Relaxed point defects in BeAl2SiN4 (I-42m)

Each is one defect in a periodic cell, named by the atoms that it adds and removes. Nearby atoms may have rearranged, and its site needn't be the most stable one. Unless it was free, the lattice is the bulk crystal's, which may come from another functional.

One N vacancy (Al24Be12N47Si12, charge +3), loosely relaxed in r2SCAN:
95
Lattice="-6.3304 -6.3304 -4.2229 6.3304 -6.3304 -4.2229 4.2203 -4.2203 8.4458" pbc="T T T"
Al -0.194 -10.323 -6.58
N -1.017 -9.491 -5.203
N 3.219 -9.446 -5.19
Si 0.026 -8.441 -4.227
Si 4.263 -8.404 -4.213
Be 2.105 -6.341 -4.212
Be 2.385 -10.28 -3.993
N 3.17 -11.601 -3.259
N 1.065 -9.496 -3.253
N 5.246 -5.263 -3.262
N 5.257 -9.465 -3.233
N -1.015 -7.437 -3.236
N 3.201 -7.412 -3.229
N 1.028 -5.26 -3.24
N -3.178 -5.209 -3.235
Al -3.99 -6.532 -2.362
Al 2.109 -12.642 -2.108
Al 0.024 -10.557 -2.096
Al 4.247 -10.542 -2.093
Al -2.077 -8.483 -2.113
Al 6.353 -8.466 -2.123
Al 2.119 -8.416 -2.082
Al 0.004 -6.333 -2.111
Al 4.199 -6.309 -2.125
Al -2.087 -4.201 -2.097
Al 2.102 -4.233 -2.121
N 3.134 -13.737 -0.998
N 1.083 -11.588 -0.986
N 5.306 -11.583 -0.987
N -1.068 -9.535 -0.99
N 3.136 -9.532 -0.984
N -3.155 -7.352 -0.989
N 1.081 -7.356 -0.981
N 5.313 -7.35 -1.035
N -1.083 -5.303 -0.994
N 3.142 -5.301 -0.985
N 1.077 -3.152 -1
Be 4.204 -12.606 -0.044
Si 2.098 -10.556 0.006
Si 6.337 -10.558 0.003
Si -2.104 -10.55 0.007
Be 4.144 -8.518 0.042
Be 0.004 -8.437 0.002
Si -2.1 -6.313 -0.009
Si 2.107 -6.328 0.003
Be 0.008 -4.23 -0.004
Be 4.183 -4.231 -0.018
Si 2.109 -2.152 -0.035
Si 6.057 -6.604 0.247
N 5.348 -13.733 0.991
N -1.077 -11.577 0.986
N 3.137 -11.587 0.989
N 7.362 -11.576 0.991
N -3.135 -9.513 0.979
N 1.083 -9.525 0.988
N 5.297 -9.521 0.986
N 3.149 -7.363 0.988
N 7.351 -7.373 0.992
N -1.098 -7.342 0.979
N 1.086 -5.302 0.987
N 5.293 -5.31 0.995
N 3.136 -3.14 0.984
N 1.066 -1.092 0.962
Al 2.075 -12.635 2.108
Al 6.355 -12.641 2.127
Al 4.217 -10.559 2.115
Al 8.458 -10.554 2.099
Al -0.004 -10.544 2.107
Al -2.106 -8.436 2.101
Al 2.106 -8.448 2.112
Al 0.004 -6.332 2.101
Al 2.106 -4.226 2.114
Al 6.308 -8.498 2.17
Al 4.164 -6.346 2.18
N 1.024 -11.631 3.249
N 5.252 -11.639 3.234
N -1.023 -9.457 3.237
N 3.193 -9.476 3.236
N 7.42 -9.492 3.237
N 1.033 -7.407 3.226
N 5.246 -7.419 3.243
N 1.028 -3.192 3.24
N 3.182 -5.234 3.251
Be 2.17 -10.567 4.183
Be -2.101 -10.545 4.184
Si 4.213 -8.45 4.236
Si 0.013 -8.43 4.194
Si 8.413 -8.433 4.187
Be 2.105 -6.329 4.231
Be 6.324 -6.324 4.228
Be 2.115 -2.156 4.207
N 3.192 -7.409 5.21
N 7.42 -7.424 5.213
Al 4.227 -6.33 6.322
N 3.16 -5.29 7.452

One N vacancy (Al24Be12N47Si12, charge -3), loosely relaxed in r2SCAN:
95
Lattice="-6.3304 -6.3304 -4.2229 6.3304 -6.3304 -4.2229 4.2203 -4.2203 8.4458" pbc="T T T"
Be 0.08 -12.592 -8.351
Al 0.251 -10.643 -6.337
N -0.982 -9.537 -5.228
N 3.302 -9.368 -5.236
Be 2.194 -10.409 -4.302
Be 2.095 -14.748 -4.223
Be -2.069 -10.582 -4.234
Si 0.018 -8.487 -4.243
Si 4.279 -8.386 -4.217
Be -2.094 -6.327 -4.214
Be 2.129 -6.336 -4.219
N -3.086 -5.279 -3.271
N 3.192 -11.612 -3.23
N -3.178 -9.48 -3.237
N 1.051 -9.456 -3.221
N 5.27 -9.45 -3.234
N -1.014 -7.441 -3.245
N 3.198 -7.401 -3.232
N 1.027 -5.255 -3.239
N 5.213 -5.228 -3.201
Al -0.003 -10.567 -2.159
Al 2.093 -12.664 -2.137
Al 4.22 -10.525 -2.128
Al -2.152 -8.398 -2.114
Al 2.123 -8.438 -2.111
Al 6.352 -8.41 -2.09
Al -0.011 -6.337 -2.122
Al 4.224 -6.324 -2.092
Al -2.116 -4.233 -2.114
Al 2.113 -4.228 -2.118
Al -4.427 -6.103 -2.042
N 3.119 -13.751 -1.002
N 1.063 -11.586 -0.997
N 5.306 -11.542 -1.014
N 3.106 -9.551 -0.986
N -1.094 -9.52 -1.015
N 5.158 -7.491 -0.967
N 1.082 -7.354 -0.988
N -3.192 -7.304 -0.991
N -1.072 -5.302 -0.983
N 3.122 -5.309 -0.975
N 1.089 -3.149 -1
Si 6.363 -6.442 -0.123
Be 4.229 -12.64 -0.014
Si 2.087 -10.569 0.003
Si 6.338 -10.556 0.002
Si -2.103 -10.549 -0.005
Be 4.17 -8.482 -0.002
Be -0.017 -8.448 -0.002
Si -2.141 -6.309 -0.015
Si 2.101 -6.332 0.012
Be 0.001 -4.21 0.006
Si 2.111 -2.115 0.012
N 5.28 -13.601 0.904
N 3.118 -11.588 0.988
N 7.374 -11.573 0.991
N 5.298 -9.55 0.996
N -3.13 -9.524 0.979
N 1.071 -9.529 0.987
N 3.107 -7.369 1.006
N 7.357 -7.418 1.024
N -1.097 -7.345 0.98
N 1.076 -5.307 1
N 5.318 -5.345 0.952
N 1.101 -1.12 0.985
Al 2.141 -12.713 2.117
Al 6.324 -12.677 2.112
Al 0 -10.561 2.12
Al 4.218 -10.574 2.106
Al 8.457 -10.549 2.114
Al 6.323 -8.469 2.121
Al -2.104 -8.444 2.109
Al 2.082 -8.448 2.138
Al -0.009 -6.345 2.132
Al 4.231 -6.343 2.088
Al 2.114 -4.219 2.11
N 1.041 -11.665 3.223
N 5.247 -11.639 3.24
N -1.026 -9.472 3.208
N 3.21 -9.474 3.215
N 7.41 -9.486 3.237
N 5.24 -7.427 3.23
N 3.206 -5.253 3.225
N 1.036 -3.199 3.239
N 1 -7.439 3.257
Si 8.439 -8.454 4.24
Si 4.211 -8.447 4.223
Be 2.102 -6.345 4.228
Be 6.33 -6.332 4.224
Si -0.062 -8.506 4.328
N 3.207 -7.405 5.214
N 7.4 -7.407 5.204
N 5.254 -5.255 5.201
Al 4.225 -6.32 6.343
N 3.191 -5.251 7.473

One N vacancy (Al24Be12N47Si12, charge -1), loosely relaxed in r2SCAN:
95
Lattice="-6.3304 -6.3304 -4.2229 6.3304 -6.3304 -4.2229 4.2203 -4.2203 8.4458" pbc="T T T"
N -1.026 -11.569 -7.396
Al 0.172 -10.545 -6.264
N -1 -9.487 -5.204
N 3.265 -9.383 -5.225
Be 2.205 -10.378 -4.273
Be -2.075 -10.577 -4.24
Si -4.224 -8.416 -4.209
Si 0.008 -8.442 -4.223
Si 4.269 -8.392 -4.218
Be -6.297 -6.312 -4.209
Be -2.14 -6.327 -4.204
Be 2.126 -6.339 -4.211
N 3.158 -11.604 -3.265
N -3.191 -9.461 -3.238
N 1.052 -9.461 -3.246
N 5.264 -9.454 -3.239
N -5.253 -7.384 -3.242
N -1.025 -7.414 -3.235
N 3.201 -7.401 -3.232
N -3.223 -5.258 -3.223
N 1.024 -5.246 -3.229
Al 0.009 -10.582 -2.167
Al 2.093 -12.677 -2.125
Al 4.215 -10.532 -2.127
Al -2.14 -8.409 -2.111
Al 2.121 -8.434 -2.106
Al 6.343 -8.406 -2.09
Al -0.007 -6.327 -2.111
Al 4.231 -6.338 -2.087
Al -2.135 -4.223 -2.118
Al 2.112 -4.22 -2.105
Al -4.425 -6.223 -1.936
N 3.142 -13.747 -0.994
N 1.065 -11.599 -0.996
N 5.3 -11.557 -1.01
N 3.099 -9.56 -0.991
N -1.079 -9.529 -1.027
N 5.134 -7.516 -0.971
N 1.082 -7.354 -0.991
N -3.169 -7.322 -0.977
N -1.088 -5.292 -0.992
N 3.135 -5.304 -0.983
N 1.088 -3.128 -0.986
Si 6.357 -6.558 -0.117
Si 2.15 -14.783 0.029
Be 4.223 -12.657 -0.014
Si -2.093 -10.557 -0.022
Si 2.085 -10.575 -0.003
Si 6.331 -10.547 -0.006
Be 4.155 -8.498 0.003
Be -0.005 -8.444 -0.019
Be 8.435 -8.435 -0.001
Si -2.128 -6.312 -0.012
Si 2.109 -6.332 0.003
Be -0.001 -4.204 -0.002
N 5.302 -13.676 0.922
N 5.368 -5.368 0.906
N 3.122 -11.585 0.99
N 7.371 -11.568 0.977
N 5.298 -9.555 1.009
N -3.115 -9.534 0.972
N 1.072 -9.53 0.984
N 3.114 -7.369 0.996
N -1.092 -7.342 0.977
N 1.083 -5.3 0.983
N 7.368 -7.447 1.054
Al 2.125 -12.685 2.122
Al 6.336 -12.656 2.1
Al -0.002 -10.557 2.115
Al 4.206 -10.564 2.119
Al 8.459 -10.546 2.105
Al -2.105 -8.439 2.1
Al 2.098 -8.447 2.116
Al -0.003 -6.323 2.106
Al 4.253 -6.349 2.068
Al 2.117 -4.219 2.103
Al 6.331 -8.487 2.155
N 1.035 -11.64 3.23
N 5.249 -11.634 3.236
N -1.018 -9.455 3.223
N 3.184 -9.472 3.24
N 1.029 -7.407 3.227
N 5.243 -7.429 3.236
N 3.221 -5.256 3.203
N 1.034 -3.2 3.23
N 7.443 -9.493 3.269
Si 0 -8.433 4.228
Si 4.212 -8.444 4.225
Be 2.119 -6.331 4.208
Be 6.333 -6.345 4.214
N 3.191 -7.414 5.212
N 7.428 -7.428 5.218
N 5.256 -5.255 5.2
Al 4.225 -6.327 6.332
N 3.178 -5.266 7.457

One N vacancy (Al24Be12N47Si12, charge +2, atomic moments summing to 0.4 μB), loosely relaxed in r2SCAN:
95
Lattice="-6.3304 -6.3304 -4.2229 6.3304 -6.3304 -4.2229 4.2203 -4.2203 8.4458" pbc="T T T"
Al -0.088 -10.476 -6.448
N -1.007 -9.496 -5.203
N 3.214 -9.451 -5.197
Si 0.022 -8.442 -4.226
Si 4.255 -8.411 -4.217
Be 2.107 -6.331 -4.221
Be 2.359 -10.308 -4.017
N 3.177 -11.601 -3.253
N 5.243 -5.265 -3.256
N 1.03 -13.689 -3.247
N -1.026 -11.633 -3.244
N 1.066 -9.49 -3.249
N 5.25 -9.47 -3.235
N -1.013 -7.433 -3.238
N 3.196 -7.413 -3.236
N 1.029 -5.253 -3.238
N -3.196 -5.229 -3.224
Al -4.14 -6.424 -2.228
Al 2.109 -12.646 -2.11
Al 0.014 -10.551 -2.104
Al 4.244 -10.545 -2.089
Al -2.101 -8.454 -2.117
Al 6.341 -8.464 -2.123
Al 2.12 -8.419 -2.085
Al 0.004 -6.332 -2.114
Al 4.199 -6.32 -2.124
Al -2.094 -4.212 -2.107
Al 2.106 -4.224 -2.118
N 3.137 -13.738 -1
N 1.082 -11.582 -0.99
N 5.305 -11.588 -0.981
N -1.078 -9.523 -0.997
N 3.137 -9.53 -0.982
N 1.081 -7.355 -0.983
N 5.29 -7.371 -1.023
N -3.159 -7.343 -0.986
N -1.082 -5.304 -0.994
N 3.139 -5.303 -0.986
N 1.08 -3.143 -0.994
Be 4.204 -12.634 -0.018
Si -2.104 -10.552 -0.004
Si 2.101 -10.556 0.007
Si 6.335 -10.558 0.004
Be 4.168 -8.495 0.034
Be 0.001 -8.438 -0.001
Si -2.103 -6.316 -0.009
Si 2.108 -6.329 0.005
Be 0.008 -4.227 -0.005
Be 4.194 -4.225 -0.012
Si 2.115 -2.13 -0.022
Si 6.176 -6.486 0.112
N 5.327 -13.753 1.002
N -1.079 -11.578 0.982
N 3.138 -11.583 0.989
N 7.361 -11.581 0.989
N -3.134 -9.519 0.975
N 1.081 -9.524 0.987
N 5.298 -9.525 0.986
N 3.141 -7.365 0.987
N -1.097 -7.346 0.981
N 1.083 -5.304 0.988
N 3.135 -3.139 0.984
N 1.066 -1.093 0.97
Al 2.103 -12.661 2.107
Al 6.342 -12.649 2.118
Al 0.001 -10.554 2.107
Al 4.217 -10.556 2.115
Al 8.45 -10.55 2.099
Al 6.317 -8.466 2.134
Al -2.108 -8.441 2.102
Al 2.106 -8.447 2.114
Al 0.002 -6.334 2.106
Al 4.196 -6.345 2.139
Al 2.11 -4.227 2.11
N 1.035 -11.638 3.238
N 5.252 -11.638 3.234
N -1.025 -9.467 3.233
N 3.189 -9.475 3.24
N 7.42 -9.474 3.229
N 1.027 -7.415 3.233
N 5.247 -7.418 3.235
N 3.193 -5.245 3.234
N 1.028 -3.197 3.236
Be 2.144 -10.572 4.202
Si 0.004 -8.44 4.206
Si 4.218 -8.446 4.228
Si 8.429 -8.431 4.201
Be 2.11 -6.332 4.223
Be 6.326 -6.328 4.224
Be 2.115 -2.144 4.21
N 3.191 -7.413 5.208
N 7.419 -7.421 5.21
Al 4.227 -6.331 6.322
N 3.151 -5.295 7.448
Be 4.223 -4.222 8.415

One N vacancy (Al24Be12N47Si12, charge -2, atomic moments summing to 0.3 μB), loosely relaxed in r2SCAN:
95
Lattice="-6.3304 -6.3304 -4.2229 6.3304 -6.3304 -4.2229 4.2203 -4.2203 8.4458" pbc="T T T"
Be 0.046 -12.629 -8.398
Al 0.199 -10.608 -6.315
N -0.986 -9.515 -5.218
N 3.279 -9.38 -5.222
Be 2.195 -10.407 -4.279
Be 2.101 -14.755 -4.221
Be -2.071 -10.581 -4.244
Si 0.015 -8.465 -4.233
Si -4.222 -8.43 -4.21
Si 4.272 -8.391 -4.216
Be -2.122 -6.331 -4.21
Be 2.126 -6.34 -4.215
N 3.186 -11.608 -3.235
N -3.183 -9.47 -3.238
N 1.055 -9.457 -3.233
N 5.268 -9.45 -3.234
N -1.021 -7.427 -3.241
N 3.198 -7.402 -3.231
N -3.166 -5.26 -3.246
N 1.023 -5.251 -3.235
N 5.24 -5.239 -3.203
Al 0.005 -10.572 -2.165
Al 2.096 -12.67 -2.128
Al 4.222 -10.527 -2.122
Al -2.15 -8.399 -2.111
Al 2.122 -8.436 -2.108
Al 6.353 -8.4 -2.087
Al -0.011 -6.333 -2.115
Al 4.227 -6.332 -2.09
Al -2.132 -4.229 -2.112
Al 2.11 -4.224 -2.112
Al -4.449 -6.159 -1.971
N 3.132 -13.748 -0.995
N 1.064 -11.59 -0.997
N 5.305 -11.553 -1.007
N 3.103 -9.554 -0.985
N -1.087 -9.522 -1.022
N 5.149 -7.497 -0.966
N 1.082 -7.354 -0.99
N -3.18 -7.31 -0.981
N -1.08 -5.295 -0.988
N 3.127 -5.305 -0.981
N 1.089 -3.138 -0.995
Si 6.381 -6.502 -0.122
Be 4.226 -12.654 -0.013
Si -2.097 -10.554 -0.017
Si 2.086 -10.572 0
Si 6.335 -10.552 -0.001
Be 4.163 -8.485 0
Be -0.009 -8.444 -0.011
Si -2.134 -6.309 -0.012
Si 2.105 -6.331 0.006
Be 0 -4.204 0.003
N 5.299 -13.648 0.912
N 5.352 -5.356 0.924
N -1.075 -11.582 0.979
N 3.122 -11.587 0.988
N 7.375 -11.571 0.985
N 5.297 -9.551 1.002
N -3.118 -9.53 0.976
N 1.07 -9.53 0.986
N 3.112 -7.367 0.999
N -1.096 -7.347 0.981
N 1.08 -5.302 0.991
N 1.088 -1.088 0.975
N 7.365 -7.437 1.05
Al 2.136 -12.702 2.118
Al 6.333 -12.67 2.107
Al 0.001 -10.56 2.122
Al 4.213 -10.571 2.113
Al 8.457 -10.546 2.111
Al 6.324 -8.477 2.14
Al -2.105 -8.441 2.11
Al 2.095 -8.448 2.123
Al -0.007 -6.33 2.115
Al 4.248 -6.342 2.071
Al 2.114 -4.216 2.107
N 1.043 -11.654 3.227
N 5.249 -11.639 3.236
N -1.02 -9.463 3.223
N 3.196 -9.473 3.228
N 1.021 -7.418 3.233
N 5.239 -7.426 3.233
N 3.216 -5.254 3.21
N 1.034 -3.2 3.238
N 7.42 -9.491 3.252
Si 8.453 -8.452 4.241
Si 4.21 -8.443 4.225
Be 2.112 -6.337 4.216
Be 6.329 -6.336 4.217
Si -0.016 -8.456 4.261
N 3.196 -7.41 5.214
N 7.409 -7.416 5.21
Al 4.225 -6.325 6.338
N 3.182 -5.26 7.463

One Al vacancy (Al23Be12N48Si12, charge -3), loosely relaxed in r2SCAN:
95
Lattice="-6.3304 -6.3304 -4.2229 6.3304 -6.3304 -4.2229 4.2203 -4.2203 8.4458" pbc="T T T"
N 3.185 -9.47 -5.213
N 1.112 -11.667 -5.09
N -1.11 -9.433 -5.088
Be 2.049 -10.577 -4.252
Be 2.103 -14.751 -4.217
Si 0.037 -12.618 -4.242
Be -2.048 -10.516 -4.247
Si -0.036 -8.482 -4.236
Si -4.213 -8.424 -4.218
Si 4.209 -8.436 -4.236
Be 2.12 -6.351 -4.237
Be -2.121 -6.339 -4.211
N 5.217 -5.336 -3.36
N 3.227 -11.642 -3.206
N 1.026 -9.453 -3.206
N 5.255 -9.453 -3.24
N -5.243 -7.403 -3.238
N -1.022 -7.381 -3.205
N 3.201 -7.42 -3.224
N -3.198 -5.24 -3.247
N 1.03 -5.243 -3.226
Al 2.113 -12.675 -2.124
Al 0.002 -10.551 -2.123
Al 4.233 -10.542 -2.117
Al -2.116 -8.422 -2.119
Al 2.118 -8.435 -2.116
Al 6.336 -8.414 -2.112
Al -4.284 -6.255 -2.092
Al 0.005 -6.323 -2.102
Al 4.297 -6.27 -2.139
Al -2.132 -4.221 -2.113
Al 2.139 -4.219 -2.119
N 3.128 -13.753 -1.015
N 1.088 -11.581 -0.996
N 5.327 -11.547 -1.022
N -1.086 -9.525 -0.991
N 3.143 -9.524 -0.989
N 1.092 -7.352 -0.981
N 5.311 -7.35 -0.98
N -3.131 -7.348 -0.991
N -1.08 -5.291 -0.981
N 3.146 -5.307 -0.994
N 1.096 -3.137 -0.994
Be 4.197 -16.822 0.022
Be 0.027 -12.68 0
Be 4.255 -12.728 0.017
Si 2.125 -10.57 -0.005
Si 6.332 -10.557 0.001
Be 0.004 -8.442 -0.002
Be 4.24 -8.43 -0.013
Si -2.114 -6.328 0.003
Si 2.131 -6.323 -0.009
Be 0.003 -4.208 -0.002
N 5.346 -13.662 0.857
N 1.095 -13.752 0.972
N 3.137 -11.588 0.984
N 7.353 -11.579 0.989
N 1.093 -9.535 0.973
N 5.29 -9.534 0.985
N -1.072 -7.363 0.982
N 3.147 -7.36 0.982
N 7.347 -7.384 1.011
N 1.095 -5.302 0.984
N 5.304 -5.316 1.013
N 3.108 -3.123 1.017
Al 2.179 -12.738 2.129
Al 6.259 -12.73 2.089
Al 0.012 -10.561 2.108
Al 4.224 -10.583 2.112
Al 8.425 -10.56 2.117
Al 2.121 -8.453 2.098
Al 6.322 -8.452 2.109
Al -2.107 -8.445 2.118
Al 0.01 -6.336 2.114
Al 4.226 -6.331 2.109
Al 2.106 -4.211 2.117
N 1.028 -11.641 3.217
N 5.241 -11.649 3.244
N -1.007 -9.472 3.2
N 3.203 -9.477 3.225
N 7.38 -9.479 3.214
N 1.063 -7.421 3.198
N 5.237 -7.423 3.235
N 3.193 -5.248 3.234
N 1.025 -3.186 3.239
Si 4.221 -8.455 4.222
Si 8.484 -8.486 4.232
Si -0.038 -8.41 4.232
Be 2.091 -6.34 4.217
Si 4.221 -4.222 4.222
N 3.195 -7.429 5.206
N 5.252 -5.258 5.2
N 3.197 -3.203 5.213
Al 4.222 -6.341 6.326
N 3.127 -5.339 7.419

One Si vacancy (Al24Be12N48Si11, charge -4), loosely relaxed in r2SCAN:
95
Lattice="-6.3304 -6.3304 -4.2229 6.3304 -6.3304 -4.2229 4.2203 -4.2203 8.4458" pbc="T T T"
Be -0.002 -12.641 -8.408
N -1.079 -11.574 -7.425
Al 0.04 -10.576 -6.275
N 1.256 -11.408 -5.318
N -1.037 -9.439 -5.227
N 3.261 -9.406 -5.232
Be 2.108 -10.554 -4.271
Be 2.106 -14.765 -4.177
Si 0.001 -8.458 -4.228
Si 4.249 -8.413 -4.214
Be 2.133 -6.34 -4.225
N 5.279 -9.482 -3.27
N 3.176 -7.397 -3.263
N -3.161 -5.26 -3.28
N 3.229 -11.629 -3.218
N 1.031 -9.438 -3.226
N -5.267 -7.384 -3.214
N -1.028 -7.419 -3.244
N 1.01 -5.242 -3.239
N 1.251 -13.909 -3.133
Al 2.086 -12.701 -2.17
Al -0.032 -10.588 -2.184
Al 4.229 -10.525 -2.115
Al -2.104 -8.462 -2.11
Al 2.126 -8.439 -2.117
Al -0.005 -6.339 -2.119
Al -2.127 -4.227 -2.112
Al 2.102 -4.22 -2.113
Al 6.302 -8.405 -2.04
Al 4.252 -6.363 -2.046
Al -4.244 -6.294 -2.049
N 5.087 -7.573 -1.083
N 1.056 -11.609 -1.01
N 5.308 -11.561 -0.988
N 3.078 -9.579 -1.001
N -1.057 -9.508 -0.956
N -3.098 -7.361 -1.003
N 1.079 -7.358 -0.99
N -1.081 -5.31 -0.999
N 3.097 -5.298 -1.004
N 1.076 -3.122 -0.994
N 3.161 -13.733 -0.941
Be 4.222 -12.672 0
Si 2.075 -10.584 -0.027
Si 6.337 -10.534 0.002
Be -0.014 -8.451 -0.002
Be 4.225 -8.432 -0.049
Si -2.122 -6.329 0.002
Si 2.116 -6.331 -0.004
Be -0.011 -4.207 0
Be 4.221 -4.225 0.049
Si 2.075 -2.08 0.025
N 5.302 -13.709 0.956
N 3.11 -11.578 0.99
N 7.36 -11.57 0.999
N -3.071 -9.581 1.007
N 5.301 -9.554 1.004
N 1.071 -9.54 0.991
N -1.081 -7.35 1
N 3.101 -7.366 0.995
N 1.084 -5.304 0.986
N 3.082 -3.085 0.998
N 5.081 -5.088 1.083
Al 4.25 -6.302 2.041
Al 2.098 -12.668 2.114
Al 6.332 -12.671 2.116
Al -0.016 -10.552 2.11
Al 4.22 -10.559 2.099
Al 8.44 -10.525 2.118
Al -2.132 -8.429 2.117
Al 2.104 -8.444 2.103
Al 6.374 -8.416 2.054
Al -0.004 -6.317 2.116
Al 2.129 -4.226 2.115
N 1.006 -11.632 3.231
N 5.238 -11.639 3.227
N -1.025 -9.46 3.235
N 3.193 -9.472 3.221
N 1.026 -7.41 3.229
N 5.243 -7.423 3.206
N 1.041 -3.223 3.226
N 7.405 -9.492 3.281
N 3.176 -5.275 3.268
Be 2.101 -10.546 4.22
Si -0.002 -8.436 4.233
Si 4.225 -8.435 4.197
Si 8.449 -8.449 4.24
Be 2.117 -6.314 4.225
Be 6.331 -6.35 4.186
Si 4.244 -4.244 4.211
N 3.198 -7.42 5.207
N 7.401 -7.415 5.212
N 5.271 -5.28 5.201
Al 4.212 -6.325 6.329
N 3.167 -5.271 7.463

One Si vacancy (Al24Be12N48Si11, charge -3, atomic moments summing to 0.7 μB), loosely relaxed in r2SCAN:
95
Lattice="-6.3304 -6.3304 -4.2229 6.3304 -6.3304 -4.2229 4.2203 -4.2203 8.4458" pbc="T T T"
Be -0.001 -12.642 -8.406
N -1.08 -11.571 -7.421
Al 0.026 -10.564 -6.272
N 1.242 -11.418 -5.293
N -1.042 -9.435 -5.221
N 3.256 -9.411 -5.226
Be 2.122 -10.541 -4.257
Be 2.124 -14.781 -4.191
Si 0.001 -8.448 -4.228
Si 4.249 -8.413 -4.211
Be 2.132 -6.334 -4.225
N 5.274 -9.471 -3.25
N -3.169 -5.256 -3.262
N 3.23 -11.627 -3.224
N 1.035 -9.437 -3.232
N -5.266 -7.384 -3.202
N -1.028 -7.414 -3.243
N 3.187 -7.395 -3.249
N 1.013 -5.238 -3.242
Al 2.095 -12.689 -2.172
Al -0.018 -10.582 -2.189
Al 4.229 -10.533 -2.112
Al -2.103 -8.455 -2.113
Al 2.121 -8.436 -2.117
Al -0.004 -6.333 -2.12
Al -2.118 -4.221 -2.112
Al 2.098 -4.216 -2.113
Al 6.318 -8.413 -2.037
Al -4.234 -6.302 -2.046
Al 4.241 -6.343 -2.044
N 5.094 -7.562 -1.058
N 3.154 -13.739 -0.958
N 1.06 -11.608 -1.019
N 5.308 -11.57 -0.987
N 3.086 -9.571 -1.002
N -1.06 -9.519 -0.975
N -3.099 -7.364 -0.997
N 1.077 -7.356 -0.993
N -1.077 -5.304 -0.995
N 3.096 -5.292 -0.997
N 1.075 -3.119 -0.988
Be 4.218 -12.674 0
Si 2.076 -10.582 -0.028
Si 6.337 -10.545 0.003
Be -0.011 -8.455 -0.008
Be 4.208 -8.451 -0.033
Si -2.113 -6.329 0
Si 2.107 -6.331 -0.003
Be -0.008 -4.203 0.006
Be 4.207 -4.211 0.034
Si 2.077 -2.079 0.026
N 5.301 -13.719 0.968
N 3.109 -11.579 0.987
N 7.364 -11.574 0.996
N -3.077 -9.577 1.001
N 5.297 -9.557 0.998
N 1.069 -9.541 0.985
N -1.079 -7.355 0.995
N 3.098 -7.37 0.991
N 1.081 -5.304 0.988
N 3.087 -3.089 1
N 7.57 -7.573 1.068
N 5.092 -5.103 1.056
Al 4.241 -6.317 2.039
Al 2.095 -12.663 2.114
Al 6.335 -12.667 2.117
Al -0.016 -10.552 2.11
Al 4.215 -10.561 2.101
Al 8.445 -10.534 2.116
Al -2.122 -8.436 2.114
Al 2.099 -8.447 2.103
Al 6.359 -8.428 2.053
Al -0.002 -6.324 2.115
Al 2.124 -4.227 2.113
N 1.005 -11.629 3.235
N 5.242 -11.636 3.228
N -1.027 -9.463 3.239
N 3.19 -9.471 3.222
N 1.024 -7.415 3.232
N 5.245 -7.423 3.199
N 1.042 -3.224 3.232
N 7.411 -9.485 3.266
N 3.186 -5.272 3.252
Be 2.099 -10.545 4.224
Si -0.003 -8.439 4.235
Si 4.224 -8.435 4.196
Si 8.447 -8.446 4.237
Be 2.12 -6.319 4.22
Be 6.331 -6.348 4.185
Si 4.245 -4.245 4.208
N 3.2 -7.417 5.204
N 7.402 -7.414 5.21
N 5.269 -5.278 5.2
Al 4.214 -6.323 6.33
N 3.166 -5.274 7.466

One interstitial N atom (Al24Be12N49Si12, charge +1), loosely relaxed in r2SCAN:
97
Lattice="-6.3304 -6.3304 -4.2229 6.3304 -6.3304 -4.2229 4.2203 -4.2203 8.4458" pbc="T T T"
Al -0.071 -10.527 -6.378
N 0.909 -11.631 -5.222
N -1.082 -9.448 -5.239
N 3.396 -9.554 -5.129
Be 1.42 -10.485 -4.172
Si -4.204 -8.42 -4.221
Si -0.132 -8.374 -4.239
Si 4.367 -8.412 -4.158
N 2.929 -10.29 -3.83
N 3.426 -11.635 -3.257
N 3.224 -7.44 -3.263
N 1.062 -5.256 -3.255
N 5.23 -5.245 -3.264
N 1.036 -13.657 -3.246
N -3.194 -9.464 -3.232
N 5.387 -9.451 -3.206
N 0.756 -9.384 -3.177
N -5.215 -7.388 -3.209
N -1.098 -7.338 -3.245
N -3.192 -5.226 -3.212
Al 2.124 -8.519 -2.187
Al -2.005 -4.293 -2.153
Al 2.129 -12.638 -2.132
Al -0.107 -10.556 -2.05
Al 4.319 -10.478 -2.082
Al -2.126 -8.427 -2.117
Al 6.406 -8.427 -2.062
Al 0.058 -6.359 -2.146
Al -4.217 -6.294 -2.08
Al 4.216 -6.338 -2.122
Al 2.129 -4.216 -2.122
N 3.156 -13.715 -1.011
N 5.345 -11.576 -0.965
N 1.1 -11.546 -1.033
N -1.13 -9.503 -0.955
N 3.155 -9.53 -0.991
N 1.12 -7.396 -1.024
N 5.287 -7.383 -0.989
N -3.122 -7.334 -0.976
N -0.992 -5.33 -1.008
N 3.142 -5.312 -1.001
N 1.116 -3.129 -0.99
Si -1.98 -6.389 -0.062
Si 2.107 -14.751 -0.024
Be 4.238 -12.632 0.004
Si 6.366 -10.57 0.04
Si 2.127 -10.541 -0.012
Be 0.031 -8.46 -0.008
Be 4.215 -8.454 0.001
Be -4.199 -8.442 0.02
Si 2.121 -6.357 -0.02
Si 6.263 -6.356 0.013
Be 0.079 -4.219 0.008
Be 4.187 -4.219 -0.008
N 1.079 -13.726 0.958
N 5.316 -13.749 1.016
N -1.073 -11.568 0.977
N 3.145 -11.571 0.978
N 7.387 -11.619 1.048
N -3.139 -9.517 1.014
N 1.093 -9.528 0.977
N 5.328 -9.53 0.998
N -1.036 -7.378 0.993
N 3.14 -7.374 0.984
N 1.111 -5.32 0.985
N 5.264 -5.315 0.999
Al 2.08 -12.633 2.081
Al 4.235 -10.553 2.106
Al 8.464 -10.554 2.138
Al 0.001 -10.536 2.104
Al -2.091 -8.439 2.113
Al 2.116 -8.449 2.11
Al 6.346 -8.432 2.107
Al 0.029 -6.329 2.121
Al 4.194 -6.348 2.124
Al 2.124 -4.23 2.115
Al 6.337 -12.691 2.154
N 1.024 -11.609 3.227
N -1.013 -9.452 3.243
N 3.208 -9.467 3.23
N 7.425 -9.462 3.224
N 1.044 -7.417 3.247
N 5.259 -7.41 3.225
N 5.241 -11.663 3.254
N 3.188 -5.256 3.253
N 1.069 -3.208 3.279
Be -2.075 -10.528 4.225
Be 2.089 -10.523 4.223
Be 6.357 -10.55 4.216
Si 0.012 -8.432 4.233
Si 4.249 -8.449 4.209
Be 2.129 -6.35 4.237
Be 6.327 -6.333 4.208
Si 4.199 -4.217 4.242
N 3.229 -7.42 5.21
Al 4.259 -6.332 6.328
N 3.197 -5.291 7.463
